Relaxed structures from a DFT study of the step C-H* + SiMe3(NMe2) → C-SiMe3* + HNMe2 on diamond(111), with one H on each top C atom

They can include metastable forms, forms that only their symmetry keeps from distorting, and reference structures, such as a clean host or a free molecule. Many lattices were held, and may come from another functional. Learned potentials proposed many of the starting structures, and made any amorphous part.

A slab (99 C, 40 H and 1 Si atoms), relaxed in r2SCAN+rVV10 with the first 48 atoms held:
140
Lattice="10.0616 0 0 -5.0308 8.7136 0 0 0 20" pbc="T T F"
H 1.258 0.726 4.75
H 3.773 0.726 4.75
H 6.288 0.726 4.75
H 8.804 0.726 4.75
H 0 2.905 4.75
H 2.515 2.905 4.75
H 5.031 2.905 4.75
H 7.546 2.905 4.75
H -1.258 5.083 4.75
H 1.258 5.083 4.75
H 3.773 5.083 4.75
H 6.288 5.083 4.75
H -2.515 7.261 4.75
H 0 7.261 4.75
H 2.515 7.261 4.75
H 5.031 7.261 4.75
C 1.258 0.726 5.851
C 3.773 0.726 5.851
C 6.288 0.726 5.851
C 8.804 0.726 5.851
C 0 2.905 5.851
C 2.515 2.905 5.851
C 5.031 2.905 5.851
C 7.546 2.905 5.851
C -1.258 5.083 5.851
C 1.258 5.083 5.851
C 3.773 5.083 5.851
C 6.288 5.083 5.851
C -2.515 7.261 5.851
C 0 7.261 5.851
C 2.515 7.261 5.851
C 5.031 7.261 5.851
C 0 0 6.364
C 2.515 0 6.364
C 5.031 0 6.364
C 7.546 0 6.364
C -1.258 2.178 6.364
C 1.258 2.178 6.364
C 3.773 2.178 6.364
C 6.288 2.178 6.364
C -2.515 4.357 6.364
C 0 4.357 6.364
C 2.515 4.357 6.364
C 5.031 4.357 6.364
C -3.773 6.535 6.364
C -1.258 6.535 6.364
C 1.258 6.535 6.364
C 3.773 6.535 6.364
C 0.002 0.001 7.911
C 2.513 0.001 7.911
C 5.031 0 7.903
C 7.546 0 7.903
C -1.255 2.177 7.909
C 1.258 2.176 7.911
C 3.771 2.177 7.909
C 6.289 2.179 7.901
C -2.516 4.357 7.901
C 0 4.357 7.903
C 2.515 4.357 7.903
C 5.031 4.356 7.901
C -3.773 6.538 7.909
C -1.258 6.535 7.903
C 1.258 6.535 7.904
C 3.773 6.535 7.903
C 0.006 1.448 8.433
C 2.509 1.449 8.433
C 5.033 1.453 8.412
C 7.547 1.452 8.416
C -1.26 3.632 8.412
C 1.259 3.631 8.415
C 3.773 3.63 8.416
C 6.289 3.631 8.414
C -2.516 5.809 8.416
C 0 5.809 8.415
C 2.516 5.809 8.415
C 5.031 5.807 8.412
C -3.773 7.995 8.433
C -1.258 7.986 8.415
C 1.258 7.987 8.415
C 3.772 7.988 8.416
C 2.514 1.45 9.999
C 0.003 1.452 9.999
C 5.035 1.453 9.951
C 7.545 1.452 9.961
C -1.26 3.634 9.951
C 1.258 3.633 9.957
C 3.774 3.632 9.961
C 6.289 3.631 9.961
C -2.515 5.808 9.961
C 0 5.809 9.962
C 2.515 5.809 9.962
C 5.029 5.805 9.951
C -3.774 7.99 9.999
C -1.255 7.986 9.957
C 1.258 7.987 9.962
C 3.771 7.986 9.957
C 3.788 0.725 10.441
C 6.288 0.727 10.446
C -0.006 2.918 10.441
C 5.032 2.903 10.445
C 7.547 2.906 10.445
C -1.259 5.082 10.446
C 1.258 5.083 10.447
C 3.774 5.082 10.446
C 6.287 5.083 10.445
C 5.022 7.249 10.44
C 0.001 7.261 10.447
C 2.515 7.261 10.447
C 8.796 0.724 10.454
C 2.518 2.912 10.454
C -2.51 7.256 10.454
C 1.258 0.726 10.563
H 3.839 0.712 11.528
H -0.021 2.968 11.529
H 4.986 7.211 11.528
H 6.283 0.731 11.553
H 8.763 0.711 11.559
H 2.523 2.948 11.559
H 5.033 2.899 11.552
H 7.55 2.909 11.552
H -1.259 5.076 11.553
H 1.257 5.082 11.554
H 3.78 5.085 11.553
H 6.283 5.084 11.552
H -2.481 7.233 11.559
H -0.001 7.262 11.554
H 2.517 7.261 11.554
Si 1.258 0.725 12.624
H 3.516 1.74 13.281
H -0.748 2.176 13.28
H -4.027 6.975 13.276
H 0.758 3.101 13.39
H 4.482 7.818 13.39
H -1.462 8.687 13.386
C 2.928 0.85 13.516
C 0.316 2.109 13.517
C -4.499 7.93 13.516
H 2.672 0.905 14.581
H 0.394 1.857 14.582
H -4.318 8.122 14.581

A slab (99 C, 40 H and 1 Si atoms), relaxed in rev-vdW-DF2 with the first 48 atoms held:
140
Lattice="10.0616 0 0 -5.0308 8.7136 0 0 0 20" pbc="T T F"
H 1.258 0.726 4.75
H 3.773 0.726 4.75
H 6.288 0.726 4.75
H 8.804 0.726 4.75
H 0 2.905 4.75
H 2.515 2.905 4.75
H 5.031 2.905 4.75
H 7.546 2.905 4.75
H -1.258 5.083 4.75
H 1.258 5.083 4.75
H 3.773 5.083 4.75
H 6.288 5.083 4.75
H -2.515 7.261 4.75
H 0 7.261 4.75
H 2.515 7.261 4.75
H 5.031 7.261 4.75
C 1.258 0.726 5.851
C 3.773 0.726 5.851
C 6.288 0.726 5.851
C 8.804 0.726 5.851
C 0 2.905 5.851
C 2.515 2.905 5.851
C 5.031 2.905 5.851
C 7.546 2.905 5.851
C -1.258 5.083 5.851
C 1.258 5.083 5.851
C 3.773 5.083 5.851
C 6.288 5.083 5.851
C -2.515 7.261 5.851
C 0 7.261 5.851
C 2.515 7.261 5.851
C 5.031 7.261 5.851
C 0 0 6.364
C 2.515 0 6.364
C 5.031 0 6.364
C 7.546 0 6.364
C -1.258 2.178 6.364
C 1.258 2.178 6.364
C 3.773 2.178 6.364
C 6.288 2.178 6.364
C -2.515 4.357 6.364
C 0 4.357 6.364
C 2.515 4.357 6.364
C 5.031 4.357 6.364
C -3.773 6.535 6.364
C -1.258 6.535 6.364
C 1.258 6.535 6.364
C 3.773 6.535 6.364
C 0.002 0.001 7.916
C 2.514 0.001 7.916
C 5.031 0 7.907
C 7.546 0 7.907
C -1.255 2.177 7.914
C 1.258 2.176 7.916
C 3.771 2.177 7.914
C 6.289 2.179 7.906
C -2.516 4.357 7.906
C 0 4.357 7.907
C 2.516 4.357 7.907
C 5.031 4.356 7.906
C -3.773 6.538 7.914
C -1.258 6.535 7.907
C 1.258 6.535 7.908
C 3.773 6.535 7.907
C 0.006 1.448 8.439
C 2.509 1.449 8.439
C 5.033 1.453 8.418
C 7.547 1.452 8.421
C -1.26 3.632 8.418
C 1.259 3.631 8.421
C 3.773 3.63 8.421
C 6.289 3.631 8.419
C -2.516 5.809 8.421
C 0 5.809 8.421
C 2.515 5.809 8.421
C 5.031 5.807 8.418
C -3.772 7.995 8.439
C -1.258 7.986 8.421
C 1.258 7.987 8.421
C 3.772 7.988 8.421
C 2.514 1.45 10.009
C 0.003 1.452 10.01
C 5.035 1.453 9.961
C 7.545 1.453 9.971
C -1.261 3.634 9.961
C 1.258 3.634 9.967
C 3.774 3.632 9.971
C 6.288 3.631 9.97
C -2.515 5.808 9.971
C 0 5.809 9.972
C 2.515 5.809 9.972
C 5.029 5.805 9.961
C -3.774 7.99 10.01
C -1.255 7.986 9.967
C 1.258 7.987 9.972
C 3.771 7.986 9.967
C 3.788 0.724 10.452
C 6.288 0.727 10.457
C 8.796 0.724 10.466
C -0.006 2.918 10.452
C 2.517 2.912 10.466
C 5.032 2.904 10.457
C 7.546 2.906 10.457
C -1.259 5.082 10.457
C 1.258 5.084 10.459
C 3.774 5.082 10.457
C 6.287 5.083 10.457
C 5.022 7.25 10.452
C -2.51 7.256 10.466
C 0.001 7.261 10.459
C 2.515 7.261 10.459
C 1.258 0.726 10.572
H 3.84 0.711 11.549
H -0.02 2.97 11.549
H 4.985 7.211 11.549
H 6.284 0.73 11.574
H 8.761 0.71 11.58
H 2.523 2.95 11.58
H 5.034 2.901 11.573
H 7.548 2.909 11.573
H -1.259 5.077 11.574
H 1.258 5.083 11.575
H 3.779 5.085 11.574
H 6.283 5.082 11.573
H -2.48 7.232 11.58
H 0 7.261 11.575
H 2.515 7.261 11.575
Si 1.259 0.725 12.646
H 3.526 1.757 13.306
H -0.767 2.176 13.306
H -4.016 6.958 13.302
H 0.748 3.113 13.421
H 4.476 7.804 13.421
H -1.447 8.689 13.418
C 2.937 0.858 13.547
C 0.305 2.112 13.548
C -4.496 7.919 13.547
H 2.678 0.916 14.621
H 0.382 1.857 14.621
H -4.312 8.111 14.62

A slab (99 C, 40 H and 1 Si atoms), relaxed in PBEsol with the first 48 atoms held:
140
Lattice="10.0616 0 0 -5.0308 8.7136 0 0 0 20" pbc="T T F"
H 1.258 0.726 4.75
H 3.773 0.726 4.75
H 6.288 0.726 4.75
H 8.804 0.726 4.75
H 0 2.905 4.75
H 2.515 2.905 4.75
H 5.031 2.905 4.75
H 7.546 2.905 4.75
H -1.258 5.083 4.75
H 1.258 5.083 4.75
H 3.773 5.083 4.75
H 6.288 5.083 4.75
H -2.515 7.261 4.75
H 0 7.261 4.75
H 2.515 7.261 4.75
H 5.031 7.261 4.75
C 1.258 0.726 5.851
C 3.773 0.726 5.851
C 6.288 0.726 5.851
C 8.804 0.726 5.851
C 0 2.905 5.851
C 2.515 2.905 5.851
C 5.031 2.905 5.851
C 7.546 2.905 5.851
C -1.258 5.083 5.851
C 1.258 5.083 5.851
C 3.773 5.083 5.851
C 6.288 5.083 5.851
C -2.515 7.261 5.851
C 0 7.261 5.851
C 2.515 7.261 5.851
C 5.031 7.261 5.851
C 0 0 6.364
C 2.515 0 6.364
C 5.031 0 6.364
C 7.546 0 6.364
C -1.258 2.178 6.364
C 1.258 2.178 6.364
C 3.773 2.178 6.364
C 6.288 2.178 6.364
C -2.515 4.357 6.364
C 0 4.357 6.364
C 2.515 4.357 6.364
C 5.031 4.357 6.364
C -3.773 6.535 6.364
C -1.258 6.535 6.364
C 1.258 6.535 6.364
C 3.773 6.535 6.364
C 0.002 0.001 7.909
C 2.514 0.001 7.909
C 5.031 0 7.901
C 7.546 0 7.901
C -1.255 2.177 7.907
C 1.258 2.176 7.909
C 3.771 2.177 7.907
C 6.289 2.179 7.9
C -2.516 4.357 7.9
C 0 4.357 7.901
C 2.516 4.357 7.901
C 5.031 4.356 7.9
C -3.773 6.538 7.907
C -1.258 6.535 7.901
C 1.258 6.535 7.902
C 3.773 6.535 7.901
C 0.006 1.448 8.43
C 2.509 1.449 8.43
C 5.033 1.453 8.41
C 7.547 1.452 8.413
C -1.26 3.632 8.41
C 1.259 3.631 8.412
C 3.773 3.63 8.413
C 6.289 3.631 8.411
C -2.516 5.81 8.413
C 0 5.809 8.412
C 2.515 5.809 8.412
C 5.031 5.807 8.41
C -3.773 7.995 8.43
C -1.258 7.986 8.412
C 1.258 7.988 8.412
C 3.772 7.988 8.412
C 5.034 1.453 9.948
C -1.26 3.634 9.948
C 5.029 5.806 9.948
C 2.513 1.449 9.993
C 0.003 1.452 9.993
C 7.545 1.452 9.957
C 1.258 3.633 9.953
C 3.774 3.631 9.957
C 6.288 3.631 9.957
C -2.515 5.808 9.957
C 0 5.809 9.958
C 2.515 5.809 9.958
C -3.775 7.991 9.993
C -1.256 7.986 9.953
C 1.258 7.987 9.958
C 3.771 7.986 9.953
C 3.786 0.724 10.436
C 6.288 0.727 10.44
C 8.798 0.724 10.448
C -0.005 2.917 10.436
C 2.517 2.911 10.448
C 5.031 2.904 10.44
C 7.547 2.906 10.44
C -1.259 5.082 10.44
C 1.258 5.083 10.441
C 3.774 5.083 10.44
C 6.287 5.083 10.44
C -2.511 7.257 10.448
C 0 7.261 10.441
C 2.515 7.261 10.441
C 5.023 7.251 10.436
C 1.258 0.726 10.551
H 3.831 0.713 11.537
H -0.017 2.961 11.537
H 4.99 7.218 11.537
H 6.283 0.73 11.556
H 8.769 0.711 11.564
H 2.52 2.942 11.564
H 5.033 2.9 11.556
H 7.549 2.909 11.556
H -1.258 5.077 11.556
H 1.257 5.082 11.558
H 3.779 5.086 11.556
H 6.283 5.083 11.556
H -2.485 7.238 11.564
H 0 7.262 11.558
H 2.516 7.261 11.558
Si 1.258 0.726 12.612
H 3.519 1.759 13.274
H -0.766 2.169 13.274
H -4.011 6.964 13.27
H 0.752 3.106 13.391
H 4.481 7.81 13.391
H -1.455 8.69 13.388
C 2.928 0.86 13.514
C 0.308 2.104 13.515
C -4.491 7.926 13.514
H 2.661 0.919 14.587
H 0.389 1.841 14.587
H -4.302 8.125 14.586
